Relaxed structures: Cu2HgIn2S5

In Cu2HgIn2S5, one In atom in 8 (site 1 of 2) was replaced by Al or Zn. All runs used one cell of 40 atoms, in which the atoms and the lattice relaxed.

Cu2HgIn2S5 (P1), relaxed in r2SCAN:
40
Lattice="-1.4976 7.929 5.3905 1.4974 7.9303 -5.3925 -10.3489 -1.9823 -0.0205" pbc="T T T"
In -4.846 5.948 -4.377
In -1.061 5.948 -3.284
In -1.061 9.913 -3.284
S -5.129 3.966 -2.863
S -5.129 7.931 -2.864
Hg -7.721 3.965 -2.275
Hg -7.721 7.93 -2.275
S -1.463 3.965 -1.809
S -1.463 7.93 -1.81
S -1.463 11.895 -1.81
Cu -3.652 3.966 -1.071
Cu -3.652 7.93 -1.072
Cu -3.652 11.895 -1.072
S -8.126 1.983 -0.688
S -8.126 5.948 -0.688
S -8.126 9.912 -0.689
Cu -0.003 3.963 -0.015
Cu -0.003 7.928 -0.015
Cu -0.003 11.893 -0.016
S -4.044 1.983 0.075
S -4.044 5.948 0.075
S -4.044 9.913 0.074
S -4.044 13.878 0.074
In -6.344 1.983 1.015
In -6.344 5.948 1.014
In -6.344 9.912 1.014
S -0.306 1.981 1.099
S -0.306 5.946 1.099
S -0.306 9.911 1.098
S -0.306 13.876 1.098
In -2.559 5.947 2.108
In -2.559 9.912 2.107
S -6.626 3.965 2.528
S -6.626 7.93 2.528
Hg -9.218 3.964 3.117
Hg -9.218 7.929 3.116
S -2.961 7.929 3.582
Cu -5.15 7.93 4.32
S -9.623 5.947 4.703
Cu -1.5 7.927 5.376

Cu2HgIn2S5 (P1), relaxed in PBEsol:
40
Lattice="-1.4912 7.865 5.3535 1.4909 7.8663 -5.3554 -10.2669 -1.9662 -0.0098" pbc="T T T"
In -4.811 5.9 -4.352
In -1.047 5.9 -3.256
In -1.048 9.833 -3.257
S -5.084 3.934 -2.822
S -5.084 7.867 -2.822
Hg -7.629 3.933 -2.247
Hg -7.629 7.866 -2.248
S -1.459 3.933 -1.769
S -1.46 7.866 -1.77
S -1.46 11.799 -1.77
Cu -3.625 3.934 -1.056
Cu -3.625 7.867 -1.057
Cu -3.625 11.8 -1.057
S -8.089 1.967 -0.692
S -8.089 5.899 -0.692
S -8.089 9.832 -0.693
Cu -0.006 3.931 -0.01
Cu -0.006 7.864 -0.01
Cu -0.006 11.797 -0.011
S -4.008 1.967 0.056
S -4.008 5.9 0.056
S -4.008 9.833 0.055
S -4.008 13.766 0.055
In -6.302 1.967 1.003
In -6.302 5.9 1.002
In -6.302 9.833 1.002
S -10.556 -0.001 1.077
S -10.556 3.932 1.077
S -10.556 7.864 1.077
S -10.556 11.797 1.076
In -2.539 5.899 2.098
In -2.539 9.832 2.098
S -6.575 3.933 2.533
S -6.575 7.866 2.532
Hg -9.12 3.932 3.107
Hg -9.12 7.865 3.107
S -2.951 7.865 3.585
Cu -5.116 7.866 4.298
S -9.58 5.899 4.662
Cu -1.497 7.864 5.344

Cu2HgIn2S5 (P1), relaxed in r2SCAN+D3(BJ)-ATM:
40
Lattice="-1.4901 7.8979 5.3678 1.4899 7.8993 -5.3698 -10.3088 -1.9745 -0.0236" pbc="T T T"
In -4.83 5.925 -4.361
In -1.057 5.925 -3.27
In -1.057 9.874 -3.27
S -5.11 3.95 -2.848
S -5.11 7.9 -2.849
Hg -7.69 3.949 -2.271
Hg -7.69 7.898 -2.272
S -1.459 3.95 -1.801
S -1.459 7.899 -1.801
S -1.459 11.848 -1.802
Cu -3.639 3.95 -1.065
Cu -3.639 7.899 -1.065
Cu -3.639 11.849 -1.066
S -8.095 1.975 -0.688
S -8.096 5.924 -0.689
S -8.096 9.873 -0.689
Cu -0.004 3.948 -0.017
Cu -0.004 7.897 -0.017
Cu -0.004 11.847 -0.018
S -4.027 1.975 0.073
S -4.027 5.925 0.072
S -4.027 9.874 0.072
S -4.027 13.823 0.071
In -6.32 1.975 1.009
In -6.32 5.924 1.008
In -6.32 9.874 1.008
S -0.303 1.974 1.091
S -0.303 5.923 1.091
S -0.303 9.872 1.09
S -0.303 13.822 1.09
In -2.547 5.924 2.099
In -2.547 9.873 2.098
S -6.6 3.95 2.52
S -6.6 7.899 2.52
Hg -9.18 3.948 3.098
Hg -9.18 7.898 3.097
S -2.949 7.898 3.568
Cu -5.129 7.899 4.303
S -9.586 5.923 4.68
Cu -1.494 7.897 5.351

Al substituting for In (site 1 of 2) in Cu2HgIn2S5 (P1), 1 in 8, relaxed in r2SCAN:
40
Lattice="-1.4874 7.8859 5.3605 1.4872 7.887 -5.3622 -10.3004 -1.9715 -0.0265" pbc="T T T"
Cu 1.46 7.868 -5.338
In -4.785 5.917 -4.323
Al -1.06 5.916 -3.276
In -1.048 9.819 -3.282
S -5.135 3.933 -2.84
S -5.109 7.913 -2.849
Hg -7.734 3.946 -2.289
Hg -7.707 7.945 -2.279
S -1.432 4.092 -1.925
S -1.425 7.74 -1.924
S -1.455 11.801 -1.806
Cu -3.604 3.974 -1.107
Cu -3.596 7.863 -1.102
Cu -3.621 11.846 -1.022
S -8.08 1.963 -0.705
S -8.078 5.936 -0.71
S -8.122 9.874 -0.641
Cu -0.019 3.976 -0.082
Cu -0.014 7.853 -0.079
Cu -0.058 11.842 0.025
S -4.007 1.996 0.052
S -4.016 5.918 0.075
S -4.022 9.836 0.061
S -3.917 13.8 0.227
In -6.302 1.996 0.996
In -6.314 5.917 1.004
In -6.312 9.832 1.025
S -0.299 2.003 1.059
S -10.596 3.942 1.067
S -0.303 9.822 1.069
S -0.486 13.801 1.159
In -2.54 5.913 2.105
In -2.541 9.895 2.084
S -6.583 3.957 2.541
S -6.588 7.861 2.556
Hg -9.174 3.937 3.102
Hg -9.198 7.834 3.095
S -2.929 7.909 3.562
Cu -5.096 7.865 4.341
S -9.57 5.89 4.728

Al substituting for In (site 1 of 2) in Cu2HgIn2S5 (P1), 1 in 8, relaxed in PBEsol:
40
Lattice="-1.483 7.8235 5.3274 1.4825 7.8249 -5.3296 -10.2215 -1.9557 -0.0131" pbc="T T T"
Cu 1.456 7.806 -5.298
In -4.758 5.871 -4.307
In -1.037 9.747 -3.257
Al -1.048 5.87 -3.25
S -5.089 3.901 -2.806
S -5.064 7.849 -2.811
Hg -7.634 3.914 -2.258
Hg -7.611 7.874 -2.251
S -1.43 4.053 -1.883
S -1.422 7.685 -1.881
S -1.452 11.711 -1.766
Cu -3.578 3.942 -1.093
Cu -3.57 7.802 -1.087
Cu -3.595 11.754 -1.004
S -8.049 1.947 -0.705
S -8.047 5.888 -0.711
S -8.088 9.794 -0.649
Cu -0.024 3.943 -0.073
Cu -0.018 7.792 -0.069
S -3.974 1.982 0.033
S -3.987 9.757 0.04
Cu -0.055 11.749 0.032
S -3.985 5.871 0.055
S -3.888 13.692 0.203
S -10.506 0.031 1.037
In -6.264 1.982 0.987
In -6.276 5.87 0.996
S -10.508 7.788 1.047
In -6.273 9.753 1.01
S -10.504 3.911 1.07
S -0.462 13.692 1.149
In -2.526 5.867 2.096
In -2.524 9.812 2.075
S -6.533 3.926 2.55
S -6.536 7.801 2.562
Hg -9.076 3.904 3.097
Hg -9.093 7.781 3.089
S -2.922 7.845 3.569
Cu -5.066 7.804 4.325
S -9.536 5.845 4.684

Al substituting for In (site 1 of 2) in Cu2HgIn2S5 (P1), 1 in 8, relaxed in r2SCAN+D3(BJ)-ATM:
40
Lattice="-1.4801 7.854 5.3386 1.4798 7.8553 -5.3406 -10.2606 -1.9635 -0.0293" pbc="T T T"
Cu 1.453 7.835 -5.316
In -4.77 5.894 -4.309
Al -1.057 5.893 -3.263
In -1.045 9.78 -3.269
S -5.114 3.917 -2.826
S -5.09 7.881 -2.835
Hg -7.697 3.93 -2.288
Hg -7.675 7.915 -2.276
S -1.428 4.076 -1.917
S -1.422 7.709 -1.915
S -1.451 11.754 -1.797
Cu -3.588 3.958 -1.1
Cu -3.581 7.833 -1.096
Cu -3.608 11.8 -1.013
S -8.051 1.955 -0.707
S -8.049 5.912 -0.713
S -8.094 9.835 -0.641
Cu -0.022 3.96 -0.087
Cu -0.016 7.821 -0.083
S -3.99 1.988 0.049
Cu -0.059 11.795 0.026
S -4.001 5.895 0.073
S -4.006 9.796 0.058
S -3.901 13.745 0.223
In -6.279 1.989 0.989
In -6.292 5.893 0.997
In -6.289 9.791 1.019
S -0.296 1.996 1.051
S -10.554 3.926 1.057
S -0.301 9.781 1.061
S -0.482 13.745 1.152
In -2.53 5.889 2.096
In -2.531 9.854 2.076
S -6.556 3.941 2.533
S -6.562 7.829 2.549
Hg -9.132 3.919 3.082
Hg -9.159 7.801 3.077
S -2.918 7.877 3.549
Cu -5.076 7.831 4.326
S -9.534 5.864 4.705

Zn substituting for In (site 1 of 2) in Cu2HgIn2S5 (P1), 1 in 8, relaxed in r2SCAN:
40
Lattice="-1.4771 7.8601 5.3692 1.4985 7.8716 -5.3803 -10.3078 -1.9804 -0.0257" pbc="T T T"
Cu 1.487 7.839 -5.357
In -4.75 5.887 -4.365
Zn -1.072 5.892 -3.287
In -1.054 9.758 -3.268
S -5.095 7.868 -2.855
S -5.13 3.927 -2.841
Hg -7.754 3.933 -2.357
Hg -7.67 7.868 -2.296
S -1.436 4.038 -1.877
S -1.424 7.756 -1.878
S -1.437 11.775 -1.817
Cu -3.586 3.938 -1.103
Cu -3.57 7.855 -1.097
Cu -3.606 11.821 -1.037
S -8.09 1.973 -0.701
S -8.085 5.891 -0.705
S -8.092 9.828 -0.683
Cu -0.025 3.948 -0.07
Cu -0.016 7.856 -0.071
Cu -0.008 11.821 0.007
S -4.012 1.972 0.064
S -4.015 5.895 0.067
S -4.008 9.816 0.063
S -3.929 13.759 0.156
In -6.309 1.961 0.998
In -6.313 5.888 1.001
In -6.303 9.821 1.014
S -0.304 1.98 1.081
S -10.597 3.918 1.073
S -0.292 9.815 1.085
S -0.432 13.761 1.114
In -2.545 5.89 2.101
In -2.546 9.889 2.111
S -6.582 3.926 2.535
S -6.58 7.847 2.537
Hg -9.165 3.935 3.109
Hg -9.174 7.84 3.103
S -2.924 7.877 3.564
Cu -5.096 7.824 4.339
S -9.564 5.884 4.72

Zn substituting for In (site 1 of 2) in Cu2HgIn2S5 (P1), 1 in 8, relaxed in PBEsol:
40
Lattice="-1.4688 7.7986 5.3298 1.4932 7.8115 -5.3419 -10.2198 -1.9672 -0.0139" pbc="T T T"
Cu 1.477 7.778 -5.317
In -4.712 5.844 -4.34
Zn -1.055 5.846 -3.257
In -1.035 9.684 -3.239
S -5.077 3.898 -2.801
S -5.045 7.807 -2.813
Hg -7.645 3.901 -2.327
Hg -7.58 7.809 -2.263
S -1.43 4.014 -1.845
S -1.417 7.689 -1.846
S -1.43 11.683 -1.777
Cu -3.56 3.906 -1.086
Cu -3.545 7.793 -1.083
Cu -3.577 11.727 -1.026
S -8.049 1.957 -0.705
S -8.043 5.844 -0.709
S -8.05 9.753 -0.683
Cu -0.027 3.916 -0.067
Cu -0.019 7.793 -0.067
S -3.972 1.957 0.046
S -3.974 5.849 0.048
S -3.965 9.74 0.045
Cu -0.011 11.728 0.008
S -3.882 13.653 0.146
In -6.264 1.946 0.987
In -6.267 5.843 0.99
In -6.253 9.742 1.002
S -10.507 -0.003 1.054
S -10.49 3.885 1.07
S -10.493 7.771 1.057
S -0.417 13.654 1.109
In -2.521 5.844 2.092
In -2.519 9.81 2.102
S -6.524 3.896 2.54
S -6.522 7.785 2.542
Hg -9.063 3.9 3.098
Hg -9.071 7.777 3.093
S -2.91 7.815 3.567
Cu -5.06 7.764 4.312
S -9.516 5.835 4.679

Zn substituting for In (site 1 of 2) in Cu2HgIn2S5 (P1), 1 in 8, relaxed in r2SCAN+D3(BJ)-ATM:
40
Lattice="-1.4716 7.8281 5.3458 1.49 7.8405 -5.3587 -10.269 -1.9706 -0.0281" pbc="T T T"
Cu 1.477 7.809 -5.336
In -4.736 5.865 -4.35
Zn -1.071 5.869 -3.274
In -1.052 9.719 -3.256
S -5.112 3.914 -2.826
S -5.078 7.838 -2.841
Hg -7.719 3.917 -2.357
Hg -7.641 7.837 -2.292
S -1.433 4.026 -1.869
S -1.421 7.724 -1.871
S -1.435 11.728 -1.809
Cu -3.574 3.923 -1.097
Cu -3.559 7.825 -1.092
Cu -3.595 11.774 -1.033
S -8.062 1.968 -0.703
S -8.058 5.867 -0.708
S -8.067 9.789 -0.684
Cu -0.025 3.933 -0.073
Cu -0.018 7.823 -0.073
Cu -0.012 11.774 0.005
S -3.997 1.966 0.061
S -4.001 5.873 0.064
S -3.995 9.778 0.059
S -3.915 13.705 0.153
In -6.287 1.954 0.991
In -6.292 5.866 0.994
In -6.282 9.782 1.007
S -0.302 1.973 1.073
S -10.556 3.904 1.064
S -0.292 9.775 1.076
S -0.435 13.706 1.105
In -2.536 5.867 2.092
In -2.537 9.851 2.101
S -6.557 3.911 2.527
S -6.557 7.817 2.529
Hg -9.126 3.919 3.091
Hg -9.138 7.808 3.085
S -2.914 7.847 3.55
Cu -5.078 7.794 4.321
S -9.531 5.86 4.698
